Relaxed structures: R-3m CuGaO2(01-12) on P4/ncc Sr3SiO5(101)

5 cells of CuGaO2(01-12) on 1 of Sr3SiO5(101), with [20-2-1] along [010]; the film is strained by +3.5% and −3.5% in the plane and −0.1% along its normal. The learned potential PET-MAD placed the film on the substrate, for up to three pairs of terminations. DFT then relaxed up to 6 Å on each side of the interface, with the rest of the substrate held and the rest of the film rigid, and the same atoms of each slab alone.

The interface (45 Cu, 45 Ga, 160 O, 14 Si and 42 Sr atoms), relaxed in r2SCAN+rVV10:
306
Lattice="6.9025 0 0 0 12.8065 0 0 0 56" pbc="T T F"
O 0.039 10.204 7.338
O 4.913 7.38 7.422
O 1.435 1.945 7.53
Sr 4.877 10.963 7.822
O 6.032 0.419 8.115
Sr 1.24 4.508 8.069
O 2.392 6.673 8.083
Sr 0.262 8.153 8.191
O 6.032 3.084 8.33
Si 3.61 7.797 8.295
O 3.035 9.324 8.304
Si 0.074 1.722 8.402
Sr 3.732 1.694 8.539
Sr 1.332 11.625 8.497
Sr 4.837 5.219 8.803
O 3.433 12.399 9.505
O 2.819 3.827 9.749
O 4.115 7.47 9.838
O 0.599 1.483 9.949
O 0.006 5.536 9.86
O 5.654 10.284 10.139
O 0.731 8.526 10.806
Sr 2.15 6.468 10.864
Sr 5.641 12.787 10.859
Sr 3.366 9.832 11.021
O 4.463 2.217 11.078
Si 3.455 3.498 11.236
Si 6.835 9.906 11.19
O 0.984 11.162 11.152
Sr 6.849 3.432 11.335
Sr 2.138 0.495 11.599
O 4.251 4.858 11.639
Sr 5.6 7.003 11.638
O 2.375 3.058 12.383
O 3.451 7.875 12.538
O 6.178 9.651 12.679
O 4.176 12.027 12.701
O 0 0.997 12.842
O 1.076 5.813 12.997
Sr 4.731 1.924 13.768
O 6.178 3.948 13.773
Sr 1.28 8.327 13.768
Si 0 5.366 14.144
Sr 3.451 5.429 14.103
O 2.375 10.541 14.069
Si 3.451 11.769 14.144
O 5.826 6.595 14.218
Sr 0 11.706 14.184
O 2.726 0.381 14.514
Sr 1.28 2.405 14.519
Sr 4.731 8.808 14.519
O 4.527 11.322 15.29
O 3.451 3.332 15.445
O 0.725 5.108 15.586
O 2.726 7.484 15.608
O 0 9.26 15.749
O 5.826 1.27 15.904
Sr 5.623 3.784 16.675
Sr 2.172 10.187 16.675
O 0.725 12.211 16.68
Sr 3.451 0.886 17.01
O 4.527 5.997 16.976
Si 0 0.823 17.051
O 1.076 2.051 17.125
Sr 0 7.163 17.091
Si 3.451 7.226 17.051
Sr 2.172 4.265 17.426
O 4.176 8.644 17.421
Sr 5.623 10.668 17.426
O 2.375 6.779 18.197
O 3.451 11.595 18.352
O 6.178 0.565 18.493
O 4.176 2.941 18.515
O 0 4.717 18.656
O 1.076 9.534 18.811
Sr 4.731 5.644 19.582
O 6.178 7.668 19.587
Sr 1.28 12.048 19.582
O 2.375 1.454 19.883
Sr 3.451 9.15 19.917
Sr 0 2.62 19.998
Si 3.451 2.683 19.958
Si 0 9.086 19.958
O 5.826 10.315 20.032
O 2.726 4.101 20.328
Sr 1.28 6.125 20.333
Sr 4.731 12.528 20.333
O 4.527 2.236 21.104
O 3.451 7.052 21.259
O 0.725 8.828 21.4
O 2.726 11.204 21.422
O 6.897 0.228 21.459
O 5.787 4.96 21.838
Sr 2.168 1.093 22.429
O 0.809 3.19 22.477
Sr 5.643 7.537 22.507
Sr 3.393 4.629 22.847
Si 0.02 4.541 22.933
O 4.485 9.691 22.877
Si 3.434 10.942 22.873
O 1.031 5.83 23.031
Sr 6.886 10.988 22.954
Sr 5.648 1.601 23.195
Sr 2.226 8.053 23.231
O 4.242 12.332 23.194
O 2.304 10.561 23.982
O 0.756 0.486 24.249
O 4.213 6.659 24.225
O 3.399 2.382 24.294
O 6.317 4.185 24.427
O 6.887 8.458 24.536
Sr 1.376 2.856 25.459
O 2.671 4.981 25.548
Sr 4.745 9.403 25.577
O 6.3 11.449 25.576
Sr 3.526 12.799 25.629
Si 0.021 0.137 25.671
Sr 0.346 6.346 25.666
Si 3.622 6.305 25.703
O 5.777 1.291 25.83
Sr 4.654 3.413 26.119
O 2.759 7.626 26.12
Sr 1.146 9.745 26.239
O 4.917 5.86 26.648
O 1.236 0.453 26.713
O 3.101 10.764 26.699
O 2.096 2.722 28.021
O 0.611 5.188 27.974
O 6.271 7.761 28.084
O 3.573 0.218 28.2
O 5.069 10.233 28.259
Ga 1.756 0.811 28.515
Ga 5.728 5.94 28.484
Ga 3.314 11.107 28.497
Cu 2.256 5.967 28.662
Cu 5.154 0.93 28.758
Ga 0.492 3.474 28.752
Ga 4.615 8.522 28.811
Cu 6.631 10.972 28.837
Cu 3.644 3.353 28.899
Cu 0.997 8.373 28.888
O 5.405 4.058 29.023
O 6.856 1.618 29.082
O 3.988 6.667 29.128
O 2.726 9.159 29.116
O 1.371 11.766 29.104
O 2.098 1.063 30.539
O 6.209 6.125 30.504
O 3.529 11.26 30.537
O 0.724 3.627 30.621
O 4.889 8.677 30.689
Ga 0.318 1.714 31.045
Cu 3.761 1.734 31.046
Ga 5.815 4.305 31.04
Cu 0.966 6.828 31.045
Ga 3.059 9.425 31.041
Ga 1.749 11.992 31.006
Cu 2.37 4.313 31.114
Ga 4.426 6.829 31.066
Cu 6.545 9.404 31.134
Cu 5.165 11.968 31.057
O 5.42 2.449 31.535
O 6.813 12.682 31.542
O 4.03 4.983 31.553
O 2.626 7.544 31.561
O 1.293 10.135 31.555
O 0.698 1.949 32.983
O 6.22 4.509 32.979
O 4.841 7.051 32.993
O 3.461 9.624 32.988
O 2.087 12.194 32.972
Ga 0.284 0.088 33.483
Cu 3.736 0.086 33.482
Cu 2.356 2.647 33.482
Ga 5.806 2.649 33.483
Cu 0.975 5.209 33.482
Ga 4.425 5.21 33.483
Ga 3.045 7.772 33.483
Cu 6.497 7.77 33.482
Ga 1.664 10.333 33.483
Cu 5.117 10.331 33.482
O 5.387 0.812 34.003
O 4.007 3.373 34.003
O 2.626 5.935 34.003
O 1.246 8.496 34.003
O 6.768 11.057 34.003
O 0.716 0.327 35.419
O 6.238 2.888 35.419
O 4.857 5.449 35.419
O 3.477 8.011 35.419
O 2.096 10.572 35.419
Cu 2.368 1.052 35.937
Ga 5.819 1.054 35.938
Cu 0.988 3.614 35.937
Ga 4.438 3.615 35.938
Ga 3.058 6.177 35.938
Cu 6.51 6.175 35.937
Ga 1.677 8.738 35.938
Cu 5.129 8.736 35.937
Ga 0.297 11.299 35.938
Cu 3.749 11.298 35.937
O 4.02 1.778 36.458
O 2.639 4.34 36.458
O 1.259 6.901 36.458
O 6.781 9.463 36.458
O 5.4 12.024 36.458
O 6.251 1.293 37.874
O 4.87 3.855 37.874
O 3.49 6.416 37.874
O 2.109 8.977 37.874
O 0.729 11.538 37.874
Cu 1.001 2.019 38.391
Ga 4.451 2.021 38.392
Ga 3.071 4.582 38.392
Cu 6.523 4.58 38.391
Ga 1.69 7.143 38.392
Cu 5.142 7.141 38.391
Ga 0.31 9.704 38.392
Cu 3.762 9.703 38.391
Cu 2.381 12.264 38.391
Ga 5.832 12.266 38.392
O 4.033 0.184 38.912
O 2.652 2.745 38.912
O 1.272 5.306 38.912
O 6.794 7.868 38.912
O 5.413 10.429 38.912
O 4.883 2.26 40.328
O 3.503 4.821 40.328
O 2.122 7.382 40.328
O 0.742 9.944 40.328
O 6.264 12.505 40.328
Cu 1.014 0.424 40.846
Ga 4.464 0.426 40.847
Ga 3.084 2.987 40.847
Cu 6.536 2.985 40.846
Ga 1.703 5.548 40.847
Cu 5.155 5.547 40.846
Ga 0.323 8.11 40.847
Cu 3.775 8.108 40.846
Cu 2.394 10.669 40.846
Ga 5.845 10.671 40.847
O 2.665 1.15 41.366
O 1.285 3.712 41.366
O 6.807 6.273 41.366
O 5.426 8.834 41.366
O 4.046 11.395 41.366
O 4.896 0.665 42.783
O 3.516 3.226 42.783
O 2.135 5.788 42.783
O 0.755 8.349 42.783
O 6.277 10.91 42.783
Ga 3.097 1.392 43.301
Cu 6.549 1.391 43.3
Ga 1.716 3.954 43.301
Cu 5.168 3.952 43.3
Ga 0.336 6.515 43.301
Cu 3.788 6.513 43.3
Cu 2.407 9.074 43.3
Ga 5.858 9.076 43.301
Cu 1.027 11.636 43.3
Ga 4.477 11.637 43.301
O 1.298 2.117 43.821
O 6.82 4.678 43.821
O 5.439 7.239 43.821
O 4.059 9.801 43.821
O 2.678 12.362 43.821
O 3.485 1.616 45.252
O 2.105 4.177 45.252
O 0.724 6.739 45.252
O 6.246 9.3 45.252
O 4.866 11.861 45.252
Cu 5.14 2.323 45.698
Cu 3.759 4.884 45.698
Cu 2.379 7.446 45.698
Cu 0.998 10.007 45.698
Cu 6.52 12.568 45.698
Ga 1.706 2.333 45.763
Ga 0.325 4.895 45.763
Ga 5.847 7.456 45.763
Ga 4.466 10.017 45.763
Ga 3.086 12.579 45.763
O 1.272 0.471 46.174
O 6.794 3.032 46.174
O 5.414 5.594 46.174
O 4.033 8.155 46.174
O 2.653 10.716 46.174
O 2.016 2.488 47.769
O 0.636 5.049 47.769
O 6.158 7.61 47.769
O 4.777 10.172 47.769
O 3.397 12.733 47.769
Ga 1.456 0.601 48.098
Cu 5.098 0.665 48.125
Ga 0.075 3.163 48.098
Cu 3.718 3.227 48.125
Ga 5.597 5.724 48.098
Cu 2.337 5.788 48.125
Cu 0.957 8.349 48.125
Ga 4.216 8.285 48.098
Ga 2.836 10.847 48.098
Cu 6.479 10.911 48.125
O 6.735 1.396 48.659
O 5.355 3.957 48.659
O 3.974 6.518 48.659
O 2.594 9.08 48.659
O 1.214 11.641 48.659

The strained slab of R-3m CuGaO2(01-12) alone (45 Cu, 45 Ga and 90 O atoms), relaxed in r2SCAN+rVV10:
180
Lattice="6.9025 0 0 0 12.8065 0 0 0 33.6" pbc="T T F"
O 3.557 0.11 6.551
O 2.176 2.672 6.551
O 0.796 5.233 6.551
O 6.318 7.794 6.551
O 4.937 10.356 6.551
Cu 5.193 0.839 7.074
Ga 1.932 0.903 7.101
Cu 3.813 3.4 7.074
Ga 0.552 3.465 7.102
Cu 2.432 5.961 7.074
Ga 6.074 6.026 7.102
Cu 1.052 8.523 7.074
Ga 4.693 8.587 7.102
Ga 3.312 11.149 7.101
Cu 6.574 11.084 7.074
O 6.892 1.577 7.428
O 5.511 4.138 7.428
O 4.131 6.7 7.428
O 2.75 9.261 7.429
O 1.369 11.823 7.429
O 2.114 1.036 9.023
O 0.734 3.597 9.023
O 6.256 6.159 9.023
O 4.875 8.72 9.023
O 3.495 11.281 9.023
Ga 0.304 1.732 9.437
Ga 5.826 4.294 9.437
Ga 4.445 6.855 9.437
Ga 3.064 9.417 9.437
Ga 1.684 11.978 9.437
Cu 3.769 1.74 9.498
Cu 2.389 4.301 9.498
Cu 1.008 6.863 9.498
Cu 6.53 9.424 9.498
Cu 5.15 11.985 9.498
O 5.426 2.446 9.936
O 4.045 5.008 9.936
O 2.665 7.569 9.936
O 1.284 10.13 9.936
O 6.806 12.692 9.936
O 0.699 1.949 11.384
O 6.221 4.51 11.384
O 4.84 7.072 11.384
O 3.46 9.633 11.384
O 2.079 12.194 11.384
Ga 0.287 0.098 11.885
Cu 3.739 0.096 11.884
Cu 2.359 2.657 11.884
Ga 5.809 2.659 11.885
Cu 0.978 5.219 11.884
Ga 4.429 5.22 11.885
Ga 3.048 7.782 11.885
Cu 6.5 7.78 11.884
Ga 1.668 10.343 11.885
Cu 5.12 10.341 11.884
O 5.391 0.822 12.405
O 4.01 3.383 12.405
O 2.63 5.945 12.405
O 1.249 8.506 12.405
O 6.771 11.067 12.405
O 0.719 0.337 13.821
O 6.241 2.898 13.821
O 4.861 5.459 13.821
O 3.48 8.021 13.821
O 2.099 10.582 13.821
Cu 2.372 1.062 14.339
Ga 5.822 1.064 14.339
Cu 0.991 3.624 14.339
Ga 4.441 3.625 14.339
Ga 3.061 6.187 14.339
Cu 6.513 6.185 14.339
Ga 1.681 8.748 14.339
Cu 5.133 8.746 14.339
Ga 0.3 11.309 14.339
Cu 3.752 11.308 14.339
O 4.023 1.789 14.859
O 2.642 4.35 14.859
O 1.262 6.911 14.859
O 6.784 9.473 14.859
O 5.403 12.034 14.859
O 6.254 1.303 16.276
O 4.873 3.865 16.276
O 3.493 6.426 16.276
O 2.112 8.987 16.276
O 0.732 11.549 16.276
Cu 1.004 2.029 16.793
Ga 4.455 2.031 16.794
Ga 3.074 4.592 16.794
Cu 6.526 4.59 16.793
Ga 1.694 7.153 16.794
Cu 5.146 7.152 16.793
Ga 0.313 9.715 16.794
Cu 3.765 9.713 16.793
Cu 2.385 12.274 16.793
Ga 5.835 12.276 16.794
O 4.036 0.194 17.314
O 2.655 2.755 17.314
O 1.275 5.316 17.314
O 6.797 7.878 17.314
O 5.416 10.439 17.314
O 4.886 2.27 18.73
O 3.506 4.831 18.73
O 2.125 7.392 18.73
O 0.745 9.954 18.73
O 6.267 12.515 18.73
Cu 1.017 0.434 19.248
Ga 4.467 0.436 19.248
Ga 3.087 2.997 19.248
Cu 6.539 2.995 19.248
Ga 1.706 5.558 19.248
Cu 5.159 5.557 19.248
Ga 0.326 8.12 19.248
Cu 3.778 8.118 19.248
Cu 2.397 10.679 19.248
Ga 5.848 10.681 19.248
O 2.668 1.16 19.768
O 1.288 3.722 19.768
O 6.81 6.283 19.768
O 5.429 8.844 19.768
O 4.049 11.405 19.768
O 4.899 0.675 21.184
O 3.519 3.236 21.184
O 2.138 5.798 21.184
O 0.758 8.359 21.184
O 6.28 10.92 21.184
Ga 3.1 1.402 21.703
Cu 6.552 1.401 21.702
Ga 1.719 3.964 21.703
Cu 5.171 3.962 21.702
Ga 0.339 6.525 21.703
Cu 3.791 6.523 21.702
Cu 2.41 9.085 21.702
Ga 5.861 9.086 21.703
Cu 1.03 11.646 21.702
Ga 4.48 11.648 21.703
O 1.301 2.127 22.223
O 6.823 4.688 22.223
O 5.442 7.249 22.223
O 4.062 9.811 22.223
O 2.681 12.372 22.223
O 3.488 1.626 23.654
O 2.108 4.187 23.654
O 0.727 6.749 23.654
O 6.249 9.31 23.654
O 4.869 11.871 23.654
Cu 5.143 2.333 24.1
Cu 3.763 4.894 24.1
Cu 2.382 7.456 24.1
Cu 1.002 10.017 24.1
Cu 6.524 12.579 24.1
Ga 1.709 2.344 24.165
Ga 0.328 4.905 24.165
Ga 5.85 7.466 24.165
Ga 4.47 10.027 24.165
Ga 3.089 12.589 24.165
O 1.276 0.481 24.575
O 6.798 3.042 24.575
O 5.417 5.604 24.575
O 4.037 8.165 24.575
O 2.656 10.726 24.575
O 2.019 2.498 26.171
O 0.639 5.059 26.171
O 6.161 7.62 26.171
O 4.78 10.182 26.171
O 3.4 12.743 26.171
Ga 1.459 0.611 26.5
Cu 5.102 0.675 26.527
Ga 0.078 3.173 26.5
Cu 3.721 3.237 26.527
Ga 5.6 5.734 26.5
Cu 2.341 5.798 26.527
Ga 4.22 8.295 26.5
Cu 0.96 8.359 26.527
Ga 2.839 10.857 26.5
Cu 6.482 10.921 26.527
O 6.739 1.406 27.061
O 5.358 3.967 27.061
O 3.978 6.529 27.061
O 2.597 9.09 27.061
O 1.217 11.651 27.061

The interface (45 Cu, 45 Ga, 160 O, 14 Si and 42 Sr atoms), relaxed in r2SCAN+rVV10:
306
Lattice="6.9025 0 0 0 12.8065 0 0 0 56" pbc="T T F"
O 3.534 3.871 7.266
O 4.79 8.494 7.507
O 1.488 1.2 7.638
Sr 1.462 4.569 7.792
O 2.409 6.963 8.098
Sr 4.686 11.008 8.14
O 5.939 0.323 8.258
Sr 3.76 1.854 8.336
Si 3.482 8.158 8.429
Si 0.165 1.524 8.502
O 6.424 3.02 8.483
O 2.616 9.567 8.636
Sr 4.738 5.146 8.674
Sr 0.108 8.036 8.697
Sr 1.379 11.719 8.907
O 6.867 5.875 9.739
O 3.454 12.253 9.744
O 4.155 7.676 9.862
O 2.54 3.96 9.992
O 0.629 1.247 10.072
O 5.985 10.261 10.058
Sr 2.205 6.45 10.925
Sr 5.593 0.062 10.977
O 4.439 2.294 11.057
O 0.827 8.516 11.063
Sr 0.039 3.459 11.191
Si 3.406 3.544 11.309
Sr 3.406 9.89 11.29
Si 0.044 9.915 11.355
O 1.066 11.172 11.44
O 4.243 4.891 11.712
Sr 5.581 6.952 11.717
Sr 2.171 0.564 11.769
O 2.375 3.058 12.481
O 3.451 7.875 12.636
O 6.178 9.651 12.777
O 4.176 12.027 12.799
O 0 0.997 12.94
O 1.076 5.813 13.095
Sr 4.731 1.924 13.866
O 6.178 3.948 13.871
Sr 1.28 8.327 13.866
Si 0 5.366 14.242
Sr 3.451 5.429 14.201
O 2.375 10.541 14.167
Si 3.451 11.769 14.242
O 5.826 6.595 14.316
Sr 0 11.706 14.282
O 2.726 0.381 14.612
Sr 1.28 2.405 14.617
Sr 4.731 8.808 14.617
O 4.527 11.322 15.388
O 3.451 3.332 15.543
O 0.725 5.108 15.684
O 2.726 7.484 15.706
O 0 9.26 15.847
O 5.826 1.27 16.002
Sr 5.623 3.784 16.773
Sr 2.172 10.187 16.773
O 0.725 12.211 16.779
Si 0 0.823 17.149
Sr 3.451 0.886 17.108
O 4.527 5.997 17.075
Si 3.451 7.226 17.149
O 1.076 2.051 17.223
Sr 0 7.163 17.189
Sr 2.172 4.265 17.524
O 4.176 8.644 17.519
Sr 5.623 10.668 17.524
O 2.375 6.779 18.296
O 3.451 11.595 18.45
O 6.178 0.565 18.591
O 4.176 2.941 18.613
O 0 4.717 18.754
O 1.076 9.534 18.909
Sr 4.731 5.644 19.68
O 6.178 7.668 19.685
Sr 1.28 12.048 19.68
O 2.375 1.454 19.981
Sr 3.451 9.15 20.015
Sr 0 2.62 20.096
Si 3.451 2.683 20.056
Si 0 9.086 20.056
O 5.826 10.315 20.13
O 2.726 4.101 20.426
Sr 1.28 6.125 20.431
Sr 4.731 12.528 20.431
O 4.527 2.236 21.202
O 3.451 7.052 21.357
O 0.725 8.828 21.498
O 2.726 11.204 21.52
O 0.01 0.204 21.596
O 5.95 4.996 21.69
Sr 5.624 7.5 22.509
Sr 2.184 1.084 22.572
O 0.853 3.154 22.582
Si 6.89 4.496 22.925
O 4.495 9.669 22.865
Sr 3.495 4.553 23.016
Si 3.485 10.939 22.953
Sr 6.864 10.94 22.985
O 0.997 5.759 23.224
O 4.296 12.328 23.238
Sr 5.698 1.576 23.327
Sr 2.187 8.013 23.286
O 5.947 4.069 24.182
O 4.162 6.717 24.24
O 2.494 10.587 24.222
O 0.849 0.475 24.487
O 3.426 2.205 24.493
O 6.817 8.555 24.534
Sr 4.803 9.231 25.498
O 6.158 11.348 25.477
Sr 1.224 2.98 25.636
O 2.788 5.038 25.727
Sr 0.166 6.304 25.712
Si 3.499 6.495 25.722
Sr 3.659 12.804 25.7
Si 0.131 12.688 25.828
O 2.44 7.732 25.876
Sr 1.157 9.741 26.217
O 6.052 1.098 26.303
Sr 4.559 3.335 26.343
O 4.746 6.795 26.729
O 6.528 4.288 26.825
O 1.4 12.17 26.776
O 4.048 11.531 27.992
O 2.811 1.299 28.123
O 5.561 9.083 28.076
O 1.624 3.775 28.342
O 0.141 6.572 28.275
Ga 6.77 4.653 28.6
Ga 5.222 7.166 28.554
Ga 2.271 12.282 28.563
Cu 5.695 12.332 28.702
Cu 1.722 7.282 28.83
Ga 3.953 9.829 28.808
Ga 1.162 2.065 28.887
Cu 3.182 4.524 28.923
Cu 4.444 1.91 28.956
Cu 0.194 9.704 28.992
O 3.425 7.97 29.137
O 1.961 10.404 29.111
O 0.533 0.214 29.211
O 6.174 2.697 29.208
O 4.825 5.326 29.173
O 0.084 4.808 30.616
O 5.563 7.42 30.605
O 2.767 12.479 30.567
O 4.187 9.984 30.679
O 1.446 2.221 30.764
Ga 0.979 0.374 31.139
Cu 4.426 0.374 31.112
Ga 6.513 2.968 31.119
Cu 1.722 5.517 31.132
Ga 5.206 5.546 31.076
Cu 0.321 8.086 31.118
Ga 3.787 8.071 31.109
Ga 2.374 10.655 31.109
Cu 3.102 2.949 31.205
Cu 5.831 10.668 31.18
O 6.082 1.087 31.64
O 4.75 3.686 31.629
O 3.371 6.234 31.612
O 1.983 8.798 31.605
O 0.588 11.335 31.627
O 5.548 5.743 33.044
O 2.78 10.863 33.048
O 1.4 0.598 33.064
O 0.02 3.171 33.06
O 4.16 8.304 33.052
Cu 3.056 1.317 33.554
Ga 6.506 1.319 33.555
Cu 1.675 3.879 33.554
Ga 5.125 3.88 33.555
Cu 0.295 6.44 33.554
Ga 3.745 6.442 33.555
Ga 2.365 9.003 33.555
Cu 5.817 9.001 33.554
Ga 0.984 11.564 33.555
Cu 4.436 11.562 33.554
O 4.707 2.043 34.075
O 3.326 4.605 34.075
O 1.946 7.166 34.075
O 0.565 9.727 34.075
O 6.087 12.289 34.075
O 0.035 1.558 35.491
O 5.557 4.119 35.491
O 4.177 6.681 35.491
O 2.796 9.242 35.491
O 1.416 11.803 35.491
Cu 1.688 2.284 36.008
Ga 5.138 2.285 36.009
Cu 0.308 4.845 36.008
Ga 3.758 4.847 36.009
Ga 2.377 7.408 36.009
Cu 5.83 7.406 36.008
Ga 0.997 9.969 36.009
Cu 4.449 9.968 36.008
Cu 3.069 12.529 36.008
Ga 6.519 12.531 36.009
O 4.72 0.449 36.529
O 3.339 3.01 36.529
O 1.959 5.571 36.529
O 0.578 8.133 36.529
O 6.1 10.694 36.529
O 5.57 2.525 37.945
O 4.19 5.086 37.945
O 2.809 7.647 37.945
O 1.429 10.208 37.945
O 0.048 12.77 37.945
Cu 1.701 0.689 38.463
Ga 5.151 0.691 38.464
Cu 0.321 3.25 38.463
Ga 3.771 3.252 38.464
Ga 2.39 5.813 38.464
Cu 5.843 5.812 38.463
Ga 1.01 8.374 38.464
Cu 4.462 8.373 38.463
Cu 3.082 10.934 38.463
Ga 6.532 10.936 38.464
O 3.352 1.415 38.984
O 1.972 3.976 38.984
O 0.591 6.538 38.984
O 6.113 9.099 38.984
O 4.733 11.66 38.984
O 5.583 0.93 40.4
O 4.203 3.491 40.4
O 2.822 6.052 40.4
O 1.442 8.614 40.4
O 0.061 11.175 40.4
Cu 0.334 1.655 40.917
Ga 3.784 1.657 40.918
Ga 2.403 4.218 40.918
Cu 5.855 4.217 40.917
Ga 1.023 6.78 40.918
Cu 4.475 6.778 40.917
Cu 3.095 9.339 40.917
Ga 6.545 9.341 40.918
Cu 1.714 11.901 40.917
Ga 5.164 11.902 40.918
O 1.985 2.381 41.438
O 0.604 4.943 41.438
O 6.126 7.504 41.438
O 4.746 10.066 41.438
O 3.365 12.627 41.438
O 4.216 1.896 42.854
O 2.835 4.457 42.854
O 1.455 7.019 42.854
O 0.074 9.58 42.854
O 5.596 12.141 42.854
Cu 0.346 0.061 43.372
Ga 3.797 0.062 43.373
Ga 2.416 2.624 43.373
Cu 5.868 2.622 43.372
Ga 1.036 5.185 43.373
Cu 4.488 5.183 43.372
Cu 3.107 7.744 43.372
Ga 6.558 7.746 43.373
Cu 1.727 10.306 43.372
Ga 5.177 10.307 43.373
O 1.998 0.787 43.893
O 0.617 3.348 43.893
O 6.139 5.909 43.893
O 4.759 8.471 43.893
O 3.378 11.032 43.893
O 4.185 0.286 45.324
O 2.805 2.847 45.324
O 1.424 5.409 45.324
O 0.044 7.97 45.324
O 5.566 10.531 45.324
Ga 2.406 1.003 45.835
Cu 5.84 0.993 45.77
Ga 1.025 3.565 45.835
Cu 4.46 3.554 45.77
Cu 3.079 6.116 45.77
Ga 6.547 6.126 45.835
Cu 1.698 8.677 45.77
Ga 5.167 8.687 45.835
Cu 0.318 11.238 45.77
Ga 3.786 11.249 45.835
O 0.592 1.702 46.245
O 6.114 4.263 46.245
O 4.733 6.825 46.245
O 3.353 9.386 46.245
O 1.972 11.948 46.245
O 2.716 1.158 47.841
O 1.336 3.719 47.841
O 6.858 6.28 47.841
O 5.477 8.842 47.841
O 4.097 11.403 47.841
Ga 0.775 1.833 48.17
Cu 4.418 1.897 48.197
Ga 6.297 4.394 48.17
Cu 3.038 4.458 48.197
Cu 1.657 7.019 48.197
Ga 4.917 6.955 48.17
Ga 3.536 9.517 48.17
Cu 0.277 9.581 48.197
Ga 2.156 12.078 48.17
Cu 5.798 12.142 48.197
O 0.533 0.066 48.731
O 6.055 2.627 48.731
O 4.675 5.188 48.731
O 3.294 7.75 48.731
O 1.914 10.311 48.731
